Relaxed structures from a DFT study of ZnEt2 adsorbed on fluorinated bixbyite In2O3(111), with 10.1 F per nm²

They can include metastable forms and reference structures, such as a clean host or a free molecule. Learned potentials proposed many of the starting structures, and made any amorphous part.

A slab (C4F18H10In48O63Zn), relaxed in r2SCAN+rVV10 with the first 40 atoms held:
144
Lattice="14.3236 0 0 -7.1618 12.4046 0 0 0 33" pbc="T T F"
O -0.072 6.263 5
O 1.769 9.211 5
O -1.705 9.331 5
O 3.417 6.011 5.369
O -3.668 6.436 5.37
O 0.243 12.359 5.369
O 10.505 0.03 5.508
O 8.788 2.981 5.468
O 1.933 3.287 5.507
O 5.347 3.3 5.468
O 7.343 6.12 5.468
O 9.039 9.083 5.508
In -0.003 8.268 5.784
In 6.966 1.944 5.857
In 9.152 5.06 5.857
In 5.36 5.396 5.857
In -1.804 5.543 5.966
In 3.259 8.071 5.965
In -1.462 11.191 5.966
In 10.611 2.016 6.104
In 3.6 2.203 6.105
In 1.517 5.307 6.093
In 7.268 8.181 6.105
In -3.327 8.433 6.094
In 1.802 11.065 6.093
In 0.326 2.225 6.333
In -5.4 11.005 6.333
In 5.066 11.575 6.333
O 1.904 0.682 6.372
O 12.775 1.308 6.37
O 6.798 10.41 6.373
O 5.116 0.781 6.595
O 11.085 4.04 6.595
O 5.277 7.579 6.595
O -0.346 4.232 6.854
O 3.665 9.989 6.854
O -3.326 10.585 6.854
O 1.596 7.308 7.069
O -1.633 7.364 7.07
O 0.03 10.133 7.069
O 7.247 2.197 7.928
O 5.422 5.043 7.937
O 8.793 5.148 7.935
O 10.557 1.818 8.227
O 3.436 2.37 8.226
O 7.46 8.171 8.245
O 1.898 4.923 8.383
O -3.932 8.28 8.382
O 1.978 11.62 8.356
O 0.315 1.998 8.522
O -5.6 11.14 8.513
O 5.316 11.669 8.483
In 5.361 1.284 8.727
In 12.588 1.345 8.787
In 10.515 4.027 8.761
In 5.598 7.086 8.772
In 6.873 10.193 8.82
In 2.06 0.841 8.867
In 7.15 4.073 8.94
In 0.005 4.186 8.992
In -3.561 10.288 8.969
In 3.556 10.325 8.963
In 8.741 1.159 9.111
In 3.766 4.295 9.122
In 8.917 6.932 9.147
In 1.749 7 9.116
In -2.078 7.381 9.118
In 0.259 10.495 9.133
O 5.194 9.043 9.54
O -3.214 12.322 9.512
O -1.941 3.395 9.576
O -0.298 6.331 9.613
O -1.564 9.463 9.581
O 6.85 0.118 9.69
O 3.801 6.494 9.746
O 1.821 9.06 9.74
O 10.775 5.91 9.8
O 5.47 3.088 9.91
O 8.908 3.25 9.974
O 7.04 5.89 9.977
O 12.789 0.919 10.915
O 1.845 0.838 11.011
O 7.187 10.417 11.007
O 3.72 10.793 11.037
O -3.787 10.144 11.142
O 9.1 0.828 11.182
O 0.167 4.064 11.165
O 3.284 4.189 11.214
O 8.773 7.491 11.225
F 1.68 6.51 11.331
O -2.06 7.468 11.56
O 0.192 10.597 11.558
In -1.573 2.947 11.696
In -1.641 9.477 11.743
In 5.32 9.499 11.713
In -3.588 12.229 11.696
In 0.132 0.025 11.849
In -0.385 6.181 11.798
F 5.856 7.401 11.754
In 7.151 0.243 11.873
In 3.765 6.385 11.898
In 2.011 9.587 11.916
In 4.913 3.067 11.959
In 7.385 5.877 12.049
In 10.513 6.428 11.968
In 10.931 0.183 12.089
O 5.224 1.041 12.1
In 9.139 2.897 12.085
F 7.031 3.537 12.069
In 8.815 9.381 12.105
F -2.181 4.946 12.376
O 9.212 4.949 12.514
O 3.615 8.407 12.462
O 11.053 2.21 12.648
In 1.696 3.782 12.576
F 0.25 8.205 12.553
F 5.349 5.128 12.68
F 0.114 2.04 12.947
F -2.191 10.991 13.04
F -5.418 11.409 13.016
F 5.58 11.591 12.987
F 3.166 2.511 13.298
F -4.211 8.191 13.342
F 7.017 9.179 13.316
F 2.469 11.273 13.265
F 7.944 1.544 13.36
F 0.277 5.133 13.504
F 2.837 5.383 13.511
F 7.344 6.537 14.023
H 4.621 7.494 14.634
H 4.57 10.036 14.916
Zn 6.965 8.081 15.099
H -5.891 10.808 15.352
C 4.904 7.996 15.56
H 3.252 9.325 15.823
C 4.348 9.368 15.752
H 6.882 10.968 16.171
C 7.892 10.562 16.267
H 4.886 7.337 16.424
H 8.893 8.638 16.54
C 7.888 9.071 16.544
H 4.712 9.833 16.67
H -5.946 11.107 17.086
H 7.396 8.817 17.483
